Relaxed structures from a DFT study of Ta-Si divacancy in TaSi2 (P6222)

They can include metastable forms and reference structures, such as a clean host or a free molecule. Learned potentials proposed many of the starting structures, and made any amorphous part.

A periodic cell (Si107Ta53), relaxed in r2SCAN:
160
Lattice="0 0 -13.1139 -7.1649 -12.41 0 -14.3298 0 0" pbc="T T T"
Si -20.355 -11.767 -12.028
Si -15.587 -11.758 -12.019
Si -10.804 -11.751 -12.027
Ta -17.91 -10.34 -12.02
Ta -13.137 -10.342 -12.023
Ta -8.357 -10.344 -12.022
Si -15.466 -8.922 -12.024
Si -10.686 -8.917 -12.032
Si -5.911 -8.932 -12.017
Si -17.969 -7.62 -12.02
Si -13.187 -7.606 -12.02
Si -8.421 -7.62 -12.022
Ta -15.517 -6.206 -12.023
Ta -10.742 -6.2 -12.01
Ta -5.966 -6.206 -12.019
Si -13.075 -4.776 -12.023
Si -8.305 -4.795 -12.026
Si -3.518 -4.788 -12.022
Si -15.568 -3.476 -12.021
Si -10.809 -3.498 -12.05
Si -6.034 -3.482 -12.023
Ta -13.133 -2.069 -12.035
Ta -8.359 -2.068 -12.018
Ta -3.583 -2.068 -12.023
Si -10.698 -0.664 -12.018
Si -5.912 -0.656 -12.023
Si -1.126 -0.664 -12.018
Si -16.72 -11.104 -9.829
Si -11.939 -11.098 -9.836
Si -7.156 -11.116 -9.83
Si -19.112 -9.598 -9.829
Si -14.326 -9.581 -9.833
Si -9.554 -9.584 -9.838
Ta -16.72 -8.277 -9.833
Ta -11.943 -8.27 -9.836
Ta -7.164 -8.283 -9.836
Si -14.326 -6.956 -9.834
Si -9.554 -6.964 -9.832
Si -4.78 -6.97 -9.834
Si -16.715 -5.449 -9.829
Si -11.949 -5.425 -9.83
Si -7.17 -5.45 -9.835
Ta -14.327 -4.136 -9.825
Ta -9.553 -4.136 -9.844
Ta -4.781 -4.142 -9.838
Si -11.956 -2.832 -9.828
Si -7.165 -2.83 -9.834
Si -2.389 -2.834 -9.845
Si -14.311 -1.311 -9.828
Si -9.561 -1.317 -9.837
Si -4.778 -1.311 -9.837
Ta -11.946 -0.004 -9.831
Ta -7.163 0 -9.835
Ta -2.387 -0.004 -9.842
Si -8.301 -11.764 -7.655
Ta -10.747 -10.339 -7.652
Si -10.696 -7.604 -7.652
Ta -3.592 -6.21 -7.65
Si -10.819 -4.777 -7.661
Ta -10.739 -2.071 -7.659
Ta -1.215 -2.072 -7.684
Si -17.863 -11.77 -7.637
Si -13.076 -11.748 -7.646
Ta -20.293 -10.37 -7.632
Ta -15.522 -10.338 -7.647
Si -17.97 -8.936 -7.649
Si -13.198 -8.899 -7.634
Si -8.417 -8.929 -7.646
Si -15.468 -7.615 -7.649
Si -5.915 -7.638 -7.643
Ta -13.156 -6.174 -7.647
Ta -8.365 -6.213 -7.646
Si -15.58 -4.783 -7.641
Si -6.032 -4.794 -7.648
Si -8.312 -3.48 -7.647
Si -3.527 -3.484 -7.646
Ta -5.971 -2.069 -7.65
Si -13.138 -0.811 -7.56
Si -8.418 -0.654 -7.645
Si -3.635 -0.658 -7.649
Si -13.138 -3.365 -7.497
Si -15.601 -11.764 -5.462
Si -10.777 -11.763 -5.473
Ta -8.341 -10.363 -5.465
Ta -17.903 -10.336 -5.468
Ta -13.126 -10.333 -5.458
Si -5.918 -8.952 -5.453
Si -15.455 -8.917 -5.463
Si -10.675 -8.924 -5.471
Si -17.97 -7.622 -5.466
Ta -15.53 -6.211 -5.471
Ta -10.734 -6.178 -5.516
Ta -5.968 -6.206 -5.466
Si -8.316 -4.782 -5.477
Si -3.502 -4.783 -5.463
Si -15.529 -3.467 -5.475
Si -6.033 -3.479 -5.462
Ta -8.354 -2.063 -5.464
Ta -3.589 -2.072 -5.462
Si -10.722 -0.68 -5.455
Si -5.911 -0.657 -5.463
Si -1.056 -0.699 -5.48
Si -20.364 -11.848 -5.446
Si -8.442 -7.61 -5.439
Si -13.143 -7.542 -5.435
Si -13.057 -4.758 -5.383
Si -10.869 -3.49 -5.444
Si -12.042 -2.738 -3.357
Si -14.234 -1.433 -3.369
Ta -14.325 -12.405 -3.28
Si -16.714 -11.096 -3.283
Si -11.926 -11.111 -3.286
Si -7.159 -11.104 -3.274
Si -19.107 -9.59 -3.28
Si -14.334 -9.567 -3.278
Si -9.543 -9.57 -3.281
Ta -16.714 -8.269 -3.281
Ta -11.94 -8.35 -3.283
Ta -7.173 -8.268 -3.276
Si -4.779 -6.965 -3.28
Si -14.212 -6.873 -3.297
Si -9.682 -6.865 -3.266
Si -16.711 -5.461 -3.28
Si -7.191 -5.453 -3.289
Ta -9.534 -4.102 -3.289
Ta -4.784 -4.142 -3.28
Si -7.183 -2.838 -3.273
Si -2.374 -2.839 -3.294
Si -9.571 -1.314 -3.292
Si -4.778 -1.323 -3.281
Ta -2.37 -0.024 -3.293
Ta -19.093 -12.398 -3.247
Ta -14.381 -4.128 -3.243
Si -10.854 -4.82 -1.176
Si -17.852 -11.759 -1.085
Si -13.078 -11.755 -1.093
Si -8.296 -11.766 -1.1
Ta -15.527 -10.342 -1.089
Ta -10.75 -10.337 -1.102
Ta -5.974 -10.339 -1.089
Si -17.969 -8.926 -1.094
Si -13.202 -8.921 -1.091
Si -8.431 -8.919 -1.095
Si -15.447 -7.61 -1.113
Si -10.739 -7.565 -1.117
Si -5.916 -7.622 -1.091
Ta -13.155 -6.194 -1.052
Ta -8.363 -6.206 -1.095
Ta -3.594 -6.205 -1.09
Si -15.591 -4.789 -1.079
Si -6.038 -4.796 -1.095
Si -13.029 -3.512 -1.147
Si -8.326 -3.487 -1.082
Si -3.524 -3.48 -1.1
Ta -15.52 -2.067 -1.099
Ta -10.748 -2.064 -1.097
Ta -5.971 -2.071 -1.095
Si -13.212 -0.665 -1.108
Si -8.421 -0.655 -1.098
Si -3.632 -0.657 -1.101

A periodic cell (Si107Ta53), relaxed in r2SCAN:
160
Lattice="0 0 -13.1139 -7.1649 -12.41 0 -14.3298 0 0" pbc="T T T"
Si -10.803 -3.512 -12.065
Si -20.36 -11.755 -12.024
Si -10.809 -11.751 -12.012
Si -15.575 -11.747 -12.028
Ta -17.903 -10.337 -12.025
Ta -13.137 -10.339 -12.028
Ta -8.359 -10.34 -12.015
Si -15.447 -8.925 -12.034
Si -10.684 -8.902 -12.037
Si -5.909 -8.928 -12.019
Si -17.966 -7.619 -12.022
Si -13.185 -7.627 -12.029
Si -8.433 -7.619 -12.022
Ta -15.51 -6.206 -12.027
Ta -10.737 -6.205 -12.009
Ta -5.971 -6.206 -12.02
Si -13.068 -4.789 -12.009
Si -8.308 -4.798 -12.024
Si -3.519 -4.791 -12.023
Si -15.576 -3.478 -12.02
Si -6.031 -3.484 -12.023
Ta -13.133 -2.068 -12.03
Ta -8.36 -2.067 -12.02
Ta -3.582 -2.071 -12.02
Si -10.689 -0.655 -12.023
Si -5.911 -0.653 -12.028
Si -1.133 -0.655 -12.018
Si -16.716 -11.101 -9.841
Si -11.941 -11.087 -9.836
Si -7.166 -11.101 -9.83
Si -19.106 -9.587 -9.836
Si -14.317 -9.581 -9.833
Si -9.566 -9.581 -9.838
Ta -16.717 -8.278 -9.836
Ta -11.941 -8.272 -9.836
Ta -7.165 -8.278 -9.835
Si -14.321 -6.967 -9.844
Si -9.561 -6.967 -9.827
Si -4.776 -6.964 -9.835
Si -16.711 -5.451 -9.833
Si -7.171 -5.451 -9.838
Si -11.941 -5.445 -9.835
Ta -14.33 -4.132 -9.83
Ta -9.553 -4.132 -9.841
Ta -4.776 -4.14 -9.835
Si -11.941 -2.829 -9.835
Si -7.165 -2.829 -9.835
Si -2.388 -2.829 -9.836
Si -14.324 -1.315 -9.836
Si -9.558 -1.315 -9.835
Si -4.776 -1.303 -9.836
Ta -11.941 -0.002 -9.836
Ta -7.165 0 -9.837
Ta -2.388 0 -9.834
Si -13.074 -11.751 -7.659
Ta -15.524 -10.34 -7.656
Si -17.974 -8.928 -7.652
Ta -13.146 -6.205 -7.661
Ta -3.582 -6.206 -7.65
Si -10.815 -4.789 -7.662
Si -8.307 -3.478 -7.651
Ta -5.971 -2.071 -7.651
Ta -1.193 -2.067 -7.651
Si -8.42 -0.655 -7.654
Si -17.852 -11.755 -7.647
Si -8.308 -11.747 -7.643
Ta -10.746 -10.339 -7.643
Ta -5.979 -10.337 -7.646
Si -13.199 -8.902 -7.634
Si -8.435 -8.925 -7.637
Si -15.45 -7.619 -7.649
Si -10.698 -7.627 -7.642
Si -5.917 -7.618 -7.649
Ta -8.372 -6.206 -7.644
Si -15.575 -4.798 -7.646
Si -6.034 -4.791 -7.648
Si -13.08 -3.512 -7.606
Si -3.522 -3.484 -7.648
Ta -10.75 -2.067 -7.641
Si -13.193 -0.655 -7.648
Si -3.642 -0.653 -7.643
Si -20.376 -11.749 -5.457
Si -15.575 -11.747 -5.462
Si -10.816 -11.739 -5.452
Ta -13.138 -10.357 -5.493
Ta -17.915 -10.337 -5.466
Si -15.45 -8.923 -5.471
Si -5.923 -8.922 -5.462
Si -17.965 -7.62 -5.469
Ta -15.518 -6.21 -5.468
Ta -10.721 -6.187 -5.535
Ta -5.955 -6.203 -5.466
Si -8.291 -4.789 -5.468
Si -3.509 -4.799 -5.458
Si -15.565 -3.488 -5.471
Si -6.026 -3.479 -5.46
Ta -13.133 -2.055 -5.46
Ta -8.359 -2.065 -5.466
Ta -3.583 -2.074 -5.461
Si -10.69 -0.658 -5.458
Si -5.914 -0.656 -5.46
Si -1.137 -0.66 -5.459
Ta -8.39 -10.341 -5.446
Si -10.844 -8.891 -5.375
Si -13.024 -7.602 -5.364
Si -8.442 -7.615 -5.448
Si -13.02 -4.876 -5.356
Si -10.835 -3.52 -5.425
Si -16.698 -11.084 -3.289
Si -11.942 -11.051 -3.279
Si -7.185 -11.084 -3.268
Si -19.107 -9.578 -3.278
Si -14.249 -9.505 -3.297
Si -9.634 -9.505 -3.26
Ta -16.686 -8.269 -3.283
Ta -7.197 -8.269 -3.274
Si -4.777 -6.969 -3.278
Si -14.177 -6.911 -3.292
Si -9.707 -6.911 -3.265
Si -16.693 -5.474 -3.268
Si -7.191 -5.474 -3.288
Ta -14.369 -4.134 -3.277
Ta -9.514 -4.134 -3.28
Ta -4.777 -4.141 -3.278
Si -11.942 -2.931 -3.278
Si -7.175 -2.839 -3.274
Si -2.378 -2.839 -3.283
Si -14.324 -1.321 -3.273
Si -9.559 -1.321 -3.284
Si -4.777 -1.286 -3.279
Ta -11.942 -0.007 -3.278
Ta -7.164 -0.002 -3.274
Ta -2.389 -0.001 -3.283
Si -13.039 -8.892 -1.182
Si -10.858 -7.602 -1.193
Si -10.863 -4.876 -1.2
Si -17.837 -11.749 -1.099
Si -13.067 -11.739 -1.105
Si -8.308 -11.748 -1.095
Ta -10.745 -10.357 -1.064
Ta -15.493 -10.341 -1.111
Ta -5.968 -10.337 -1.091
Si -17.96 -8.922 -1.095
Si -8.433 -8.923 -1.086
Si -15.441 -7.615 -1.109
Si -5.918 -7.62 -1.088
Ta -8.365 -6.21 -1.089
Ta -3.598 -6.203 -1.091
Si -15.592 -4.789 -1.088
Si -6.044 -4.799 -1.099
Si -13.049 -3.521 -1.132
Si -8.318 -3.488 -1.086
Si -3.527 -3.479 -1.097
Ta -10.751 -2.055 -1.097
Ta -5.971 -2.074 -1.096
Ta -1.194 -2.065 -1.091
Si -13.194 -0.658 -1.099
Si -8.416 -0.661 -1.098
Si -3.639 -0.656 -1.097
Ta -13.162 -6.187 -1.023

A periodic cell (Si107Ta53), relaxed in r2SCAN:
160
Lattice="0 0 -13.1139 -7.1649 -12.41 0 -14.3298 0 0" pbc="T T T"
Si -20.36 -11.757 -12.024
Si -15.587 -11.755 -12.024
Si -10.813 -11.754 -12.022
Ta -17.913 -10.336 -12.022
Ta -13.14 -10.341 -12.022
Ta -8.358 -10.344 -12.02
Si -15.467 -8.917 -12.027
Si -10.687 -8.92 -12.033
Si -5.912 -8.929 -12.017
Si -17.973 -7.614 -12.021
Si -13.187 -7.601 -12.022
Si -8.427 -7.616 -12.011
Ta -15.515 -6.202 -12.027
Ta -10.745 -6.207 -11.984
Ta -5.974 -6.203 -12.014
Si -13.057 -4.787 -12.021
Si -8.304 -4.781 -12.031
Si -3.525 -4.787 -12.02
Si -15.575 -3.478 -12.024
Si -10.802 -3.511 -12.042
Si -6.051 -3.48 -12.026
Ta -13.134 -2.073 -12.037
Ta -8.362 -2.072 -12.022
Ta -3.591 -2.068 -12.023
Si -10.692 -0.661 -12.018
Si -5.923 -0.662 -12.027
Si -1.137 -0.657 -12.022
Ta -14.334 -12.408 -9.835
Si -16.721 -11.102 -9.836
Si -11.947 -11.096 -9.837
Si -7.167 -11.102 -9.835
Si -19.108 -9.582 -9.835
Si -14.33 -9.578 -9.834
Si -9.556 -9.579 -9.836
Ta -16.719 -8.27 -9.832
Ta -11.945 -8.272 -9.835
Ta -7.164 -8.274 -9.833
Si -14.329 -6.954 -9.837
Si -9.551 -6.957 -9.821
Si -4.78 -6.959 -9.83
Si -16.716 -5.444 -9.833
Si -11.941 -5.43 -9.824
Si -7.179 -5.445 -9.838
Ta -14.331 -4.127 -9.83
Ta -9.554 -4.134 -9.835
Ta -4.781 -4.135 -9.834
Si -11.941 -2.821 -9.833
Si -7.179 -2.828 -9.829
Si -2.391 -2.825 -9.838
Si -14.325 -1.317 -9.839
Si -9.559 -1.321 -9.831
Si -4.782 -1.308 -9.84
Ta -11.943 0 -9.835
Ta -2.391 0.001 -9.836
Si -8.303 -11.755 -7.651
Ta -10.748 -10.346 -7.651
Si -10.691 -7.613 -7.659
Ta -13.135 -6.199 -7.653
Ta -15.52 -2.067 -7.651
Ta -5.976 -2.066 -7.654
Si -13.191 -0.658 -7.651
Si -8.427 -0.648 -7.656
Si -17.857 -11.75 -7.643
Si -13.081 -11.748 -7.649
Ta -15.529 -10.332 -7.65
Ta -5.978 -10.334 -7.65
Si -17.978 -8.922 -7.649
Si -13.2 -8.914 -7.638
Si -8.418 -8.923 -7.64
Si -15.462 -7.61 -7.646
Si -5.923 -7.606 -7.642
Ta -8.364 -6.199 -7.641
Ta -3.591 -6.199 -7.649
Si -15.576 -4.791 -7.643
Si -10.813 -4.766 -7.646
Si -6.048 -4.791 -7.643
Si -13.07 -3.506 -7.601
Si -8.304 -3.496 -7.636
Si -3.525 -3.479 -7.649
Ta -10.757 -2.067 -7.634
Si -3.648 -0.655 -7.649
Si -10.808 -11.753 -5.462
Si -20.363 -11.748 -5.465
Si -15.584 -11.742 -5.458
Ta -8.357 -10.351 -5.462
Ta -17.911 -10.323 -5.463
Ta -13.137 -10.334 -5.456
Si -15.46 -8.912 -5.46
Si -10.681 -8.93 -5.463
Si -5.925 -8.925 -5.459
Si -17.988 -7.604 -5.458
Ta -15.533 -6.202 -5.461
Ta -10.742 -6.227 -5.538
Si -3.529 -4.788 -5.461
Si -15.567 -3.483 -5.473
Si -6.048 -3.476 -5.468
Ta -3.586 -2.067 -5.464
Ta -13.12 -2.047 -5.457
Ta -8.36 -2.046 -5.495
Si -10.683 -0.661 -5.455
Si -5.924 -0.655 -5.461
Si -1.126 -0.656 -5.46
Si -13.149 -7.56 -5.44
Si -8.445 -7.594 -5.434
Ta -6.001 -6.197 -5.449
Si -12.988 -4.814 -5.352
Si -8.461 -4.773 -5.368
Si -10.666 -3.524 -5.327
Ta -14.336 -12.398 -3.274
Si -16.724 -11.113 -3.281
Si -11.945 -11.096 -3.278
Si -7.169 -11.097 -3.275
Si -19.114 -9.576 -3.277
Si -14.333 -9.555 -3.273
Si -9.554 -9.535 -3.279
Ta -16.719 -8.26 -3.279
Ta -11.937 -8.322 -3.273
Ta -7.174 -8.262 -3.278
Si -14.21 -6.86 -3.295
Si -4.8 -6.943 -3.268
Si -9.684 -6.834 -3.259
Si -16.712 -5.449 -3.27
Si -7.248 -5.411 -3.264
Ta -14.356 -4.108 -3.274
Ta -4.812 -4.135 -3.276
Si -7.255 -2.876 -3.289
Si -11.917 -2.833 -3.278
Si -2.388 -2.834 -3.284
Si -14.321 -1.325 -3.269
Si -9.557 -1.342 -3.285
Si -4.804 -1.325 -3.286
Ta -11.948 0.001 -3.286
Ta -2.395 -0.001 -3.278
Si -10.714 -4.824 -1.157
Si -13.012 -3.528 -1.153
Si -8.48 -3.515 -1.177
Si -17.86 -11.754 -1.099
Si -8.309 -11.752 -1.097
Si -13.089 -11.749 -1.094
Ta -15.534 -10.335 -1.095
Ta -10.754 -10.345 -1.096
Ta -5.983 -10.333 -1.091
Si -17.974 -8.921 -1.096
Si -13.198 -8.922 -1.089
Si -8.428 -8.924 -1.095
Si -15.436 -7.597 -1.121
Si -10.73 -7.554 -1.115
Si -5.926 -7.613 -1.09
Ta -13.117 -6.189 -1.063
Ta -8.366 -6.223 -1.066
Ta -3.59 -6.199 -1.088
Si -15.584 -4.785 -1.087
Si -6.046 -4.796 -1.088
Si -3.534 -3.48 -1.093
Ta -10.749 -2.058 -1.083
Ta -6.007 -2.073 -1.108
Ta -1.202 -2.065 -1.091
Si -13.199 -0.66 -1.1
Si -8.431 -0.667 -1.101
Si -3.662 -0.662 -1.099

A periodic cell (Si107Ta53), relaxed in r2SCAN:
160
Lattice="0 0 -13.1139 -7.1649 -12.41 0 -14.3298 0 0" pbc="T T T"
Si -13.135 -7.48 -12.106
Si -13.129 -4.927 -12.111
Si -20.357 -11.773 -12.029
Si -10.801 -11.75 -12.022
Si -15.58 -11.748 -12.016
Ta -17.906 -10.337 -12.018
Ta -13.124 -10.314 -12.034
Ta -8.35 -10.348 -12.022
Si -15.461 -8.915 -12.02
Si -10.691 -8.915 -12.033
Si -5.905 -8.932 -12.021
Si -17.961 -7.61 -12.023
Si -8.416 -7.622 -12.025
Ta -15.532 -6.197 -12
Ta -10.737 -6.21 -12.006
Ta -5.971 -6.205 -12.02
Si -8.313 -4.796 -12.026
Si -3.526 -4.789 -12.026
Si -15.575 -3.494 -12.033
Si -10.803 -3.503 -12.048
Si -6.031 -3.479 -12.022
Ta -13.143 -2.1 -12.049
Ta -8.354 -2.061 -12.016
Ta -3.591 -2.064 -12.021
Si -10.687 -0.652 -12.019
Si -1.139 -0.658 -12.023
Si -5.913 -0.637 -12.025
Ta -14.329 -12.404 -9.833
Si -16.718 -11.098 -9.833
Si -11.944 -11.087 -9.84
Si -7.16 -11.104 -9.837
Si -19.103 -9.585 -9.835
Si -14.318 -9.569 -9.837
Si -9.552 -9.583 -9.839
Ta -16.716 -8.273 -9.831
Ta -11.944 -8.277 -9.84
Ta -7.161 -8.276 -9.837
Si -14.313 -6.97 -9.849
Si -9.556 -6.965 -9.83
Si -4.778 -6.963 -9.833
Si -16.715 -5.446 -9.829
Si -11.956 -5.437 -9.849
Si -7.169 -5.449 -9.834
Ta -14.327 -4.136 -9.838
Ta -9.556 -4.136 -9.836
Ta -4.781 -4.138 -9.833
Si -11.952 -2.837 -9.84
Si -7.169 -2.829 -9.833
Si -2.387 -2.829 -9.843
Si -14.32 -1.325 -9.846
Si -9.558 -1.314 -9.833
Si -4.78 -1.306 -9.836
Ta -11.941 -0.007 -9.835
Ta -2.388 -0.001 -9.835
Si -8.299 -11.756 -7.652
Ta -10.746 -10.342 -7.65
Si -15.455 -7.612 -7.655
Si -10.704 -7.61 -7.652
Ta -13.142 -6.201 -7.652
Ta -3.586 -6.204 -7.65
Si -15.574 -4.797 -7.652
Si -10.821 -4.793 -7.657
Si -3.52 -3.483 -7.65
Ta -1.194 -2.066 -7.655
Si -13.193 -0.659 -7.652
Si -3.642 -0.653 -7.651
Si -17.853 -11.754 -7.645
Si -13.078 -11.744 -7.649
Ta -15.524 -10.337 -7.65
Ta -5.974 -10.339 -7.649
Si -17.97 -8.927 -7.644
Si -13.191 -8.905 -7.631
Si -8.419 -8.92 -7.644
Si -5.913 -7.617 -7.647
Ta -8.37 -6.207 -7.641
Si -6.034 -4.789 -7.645
Si -13.085 -3.511 -7.613
Si -8.31 -3.481 -7.645
Ta -10.752 -2.068 -7.643
Ta -5.974 -2.066 -7.648
Si -8.422 -0.652 -7.647
Si -20.354 -11.757 -5.462
Si -10.797 -11.758 -5.468
Si -15.582 -11.75 -5.459
Ta -17.903 -10.333 -5.459
Ta -13.12 -10.328 -5.453
Ta -8.344 -10.345 -5.467
Si -15.451 -8.908 -5.457
Si -10.671 -8.925 -5.475
Si -5.909 -8.926 -5.458
Si -17.959 -7.615 -5.459
Ta -15.53 -6.21 -5.469
Ta -10.733 -6.201 -5.5
Ta -5.966 -6.204 -5.464
Si -8.306 -4.79 -5.459
Si -3.524 -4.792 -5.459
Si -15.578 -3.485 -5.482
Si -6.035 -3.48 -5.46
Ta -13.13 -2.059 -5.465
Ta -8.366 -2.07 -5.464
Ta -3.591 -2.066 -5.467
Si -10.688 -0.66 -5.457
Si -5.913 -0.651 -5.46
Si -1.13 -0.656 -5.464
Si -13.175 -7.553 -5.418
Si -8.434 -7.61 -5.437
Si -13.041 -4.831 -5.384
Si -10.832 -3.521 -5.423
Si -16.715 -11.101 -3.276
Si -11.938 -11.105 -3.272
Si -7.159 -11.105 -3.273
Si -19.093 -9.571 -3.272
Si -14.332 -9.574 -3.277
Si -9.539 -9.579 -3.277
Ta -11.931 -8.373 -3.306
Ta -7.162 -8.274 -3.272
Ta -16.688 -8.244 -3.264
Si -4.775 -6.955 -3.275
Si -16.699 -5.461 -3.268
Si -7.176 -5.468 -3.279
Ta -14.389 -4.111 -3.311
Ta -9.534 -4.145 -3.261
Ta -4.782 -4.133 -3.278
Si -11.947 -2.938 -3.272
Si -7.186 -2.844 -3.265
Si -2.38 -2.832 -3.283
Si -14.321 -1.327 -3.273
Si -9.565 -1.324 -3.276
Si -4.779 -1.319 -3.277
Ta -11.938 -0.011 -3.275
Ta -7.168 -0.004 -3.278
Ta -2.386 -0.004 -3.275
Si -9.686 -6.881 -3.243
Si -14.136 -6.78 -3.198
Si -17.85 -11.754 -1.085
Si -8.297 -11.758 -1.094
Si -13.086 -11.731 -1.099
Ta -15.521 -10.323 -1.087
Ta -10.746 -10.344 -1.092
Ta -5.969 -10.339 -1.091
Si -17.944 -8.914 -1.087
Si -13.204 -8.852 -1.113
Si -8.437 -8.917 -1.094
Si -15.382 -7.57 -1.09
Si -10.729 -7.596 -1.104
Si -5.909 -7.617 -1.09
Ta -8.338 -6.221 -1.091
Ta -3.599 -6.197 -1.095
Si -15.562 -4.809 -1.097
Si -10.875 -4.83 -1.133
Si -6.034 -4.794 -1.096
Si -13.051 -3.608 -1.137
Si -8.332 -3.493 -1.074
Si -3.503 -3.49 -1.095
Ta -15.523 -2.069 -1.085
Ta -10.765 -2.054 -1.085
Ta -5.974 -2.066 -1.091
Si -13.189 -0.678 -1.101
Si -8.427 -0.654 -1.094
Si -3.643 -0.655 -1.094

A periodic cell (Si107Ta53), relaxed in r2SCAN:
160
Lattice="0 0 -13.1139 -7.1649 -12.41 0 -14.3298 0 0" pbc="T T T"
Si -13.189 -7.538 -12.168
Si -15.401 -8.891 -12.084
Si -10.832 -3.546 -12.059
Si -5.919 -0.621 -12.054
Si -20.356 -11.782 -12.034
Si -15.586 -11.756 -12.023
Si -10.815 -11.764 -12.022
Ta -8.351 -10.364 -12.025
Ta -17.909 -10.346 -12.026
Ta -13.144 -10.324 -11.996
Si -10.755 -8.967 -12.048
Si -5.902 -8.942 -12.027
Si -17.968 -7.621 -12.029
Si -8.416 -7.646 -12.028
Ta -15.568 -6.185 -11.982
Ta -10.738 -6.248 -12.029
Ta -5.979 -6.213 -12.026
Si -13.173 -4.926 -12.043
Si -8.309 -4.805 -12.031
Si -3.541 -4.787 -12.028
Si -15.596 -3.494 -12.028
Si -6.042 -3.48 -12.029
Ta -13.152 -2.113 -12.049
Ta -8.372 -2.08 -12.026
Ta -3.601 -2.072 -12.022
Si -10.696 -0.669 -12.037
Si -1.143 -0.67 -12.022
Si -9.559 -9.581 -9.854
Ta -16.711 -8.269 -9.853
Ta -14.328 -12.397 -9.846
Si -16.715 -11.092 -9.842
Si -11.951 -11.085 -9.845
Si -7.162 -11.108 -9.841
Si -19.098 -9.589 -9.84
Si -14.32 -9.558 -9.844
Ta -11.945 -8.262 -9.843
Ta -7.158 -8.281 -9.843
Si -14.32 -6.953 -9.842
Si -9.556 -6.972 -9.847
Si -4.777 -6.965 -9.84
Si -11.953 -5.451 -9.848
Si -7.171 -5.451 -9.841
Si -16.731 -5.44 -9.823
Ta -14.34 -4.131 -9.825
Ta -9.562 -4.144 -9.85
Ta -4.79 -4.13 -9.838
Si -11.955 -2.842 -9.841
Si -7.176 -2.827 -9.841
Si -2.397 -2.821 -9.841
Si -14.324 -1.328 -9.847
Si -9.564 -1.318 -9.844
Si -4.79 -1.302 -9.844
Ta -11.939 -0.011 -9.842
Ta -2.389 -0.003 -9.841
Si -17.851 -11.758 -7.654
Si -8.3 -11.759 -7.657
Si -13.08 -11.743 -7.656
Ta -20.298 -10.344 -7.657
Ta -10.746 -10.342 -7.659
Si -17.96 -8.928 -7.655
Si -8.419 -8.928 -7.657
Si -15.462 -7.616 -7.655
Si -10.7 -7.616 -7.656
Si -5.911 -7.622 -7.656
Ta -8.369 -6.211 -7.653
Ta -3.592 -6.207 -7.653
Si -10.82 -4.799 -7.661
Si -6.038 -4.792 -7.653
Si -8.314 -3.482 -7.656
Si -3.527 -3.48 -7.654
Ta -5.976 -2.068 -7.654
Ta -1.197 -2.066 -7.657
Si -13.192 -0.663 -7.659
Si -8.419 -0.654 -7.654
Si -3.646 -0.65 -7.655
Ta -15.524 -10.335 -7.648
Si -13.199 -8.905 -7.642
Ta -13.144 -6.199 -7.646
Si -15.582 -4.797 -7.648
Si -13.084 -3.514 -7.612
Ta -10.751 -2.073 -7.649
Si -20.35 -11.762 -5.471
Si -15.572 -11.748 -5.462
Si -10.811 -11.75 -5.461
Ta -17.9 -10.338 -5.468
Ta -13.132 -10.333 -5.467
Ta -8.342 -10.35 -5.477
Si -10.677 -8.928 -5.474
Si -5.901 -8.931 -5.473
Si -17.95 -7.619 -5.465
Si -8.425 -7.618 -5.455
Ta -15.54 -6.205 -5.475
Ta -10.734 -6.213 -5.498
Ta -5.966 -6.208 -5.472
Si -8.302 -4.797 -5.472
Si -3.532 -4.79 -5.465
Si -15.588 -3.48 -5.487
Si -6.037 -3.481 -5.47
Ta -13.133 -2.062 -5.471
Ta -8.369 -2.075 -5.471
Ta -3.6 -2.064 -5.471
Si -10.687 -0.665 -5.462
Si -1.136 -0.656 -5.468
Si -5.916 -0.648 -5.466
Si -15.427 -8.922 -5.416
Si -13.164 -7.567 -5.423
Si -13.039 -4.832 -5.37
Si -10.829 -3.526 -5.431
Ta -14.329 -12.406 -3.279
Ta -9.551 -12.405 -3.275
Si -16.703 -11.091 -3.291
Si -7.147 -11.11 -3.287
Si -11.954 -11.034 -3.257
Si -19.084 -9.575 -3.28
Si -9.512 -9.575 -3.293
Ta -11.894 -8.319 -3.307
Ta -7.14 -8.273 -3.292
Ta -16.688 -8.235 -3.261
Si -4.764 -6.961 -3.288
Si -9.624 -6.893 -3.278
Si -7.169 -5.464 -3.286
Si -16.723 -5.449 -3.277
Ta -14.416 -4.11 -3.318
Ta -9.521 -4.138 -3.278
Ta -4.789 -4.125 -3.285
Si -11.966 -2.981 -3.285
Si -7.182 -2.836 -3.278
Si -2.393 -2.822 -3.288
Si -14.324 -1.332 -3.278
Si -9.562 -1.327 -3.278
Si -4.785 -1.299 -3.282
Ta -11.939 -0.026 -3.281
Si -14.248 -9.522 -3.182
Si -14.179 -6.795 -3.237
Si -12.605 -6.634 -1.305
Si -10.815 -4.874 -1.164
Si -17.837 -11.759 -1.102
Si -8.285 -11.772 -1.097
Si -13.089 -11.605 -1.114
Ta -20.28 -10.355 -1.098
Ta -10.658 -10.392 -1.105
Ta -15.545 -10.348 -1.097
Si -8.343 -8.966 -1.101
Si -17.937 -8.92 -1.087
Si -10.548 -7.783 -1.117
Si -15.415 -7.569 -1.08
Si -5.897 -7.626 -1.097
Ta -8.335 -6.233 -1.093
Ta -3.603 -6.198 -1.094
Si -15.602 -4.801 -1.097
Si -6.03 -4.794 -1.099
Si -13.13 -3.585 -1.132
Si -8.314 -3.501 -1.086
Si -3.518 -3.487 -1.099
Ta -10.777 -2.11 -1.097
Ta -5.976 -2.064 -1.099
Ta -1.207 -2.068 -1.09
Si -13.188 -0.693 -1.105
Si -8.412 -0.659 -1.097
Si -3.659 -0.66 -1.097
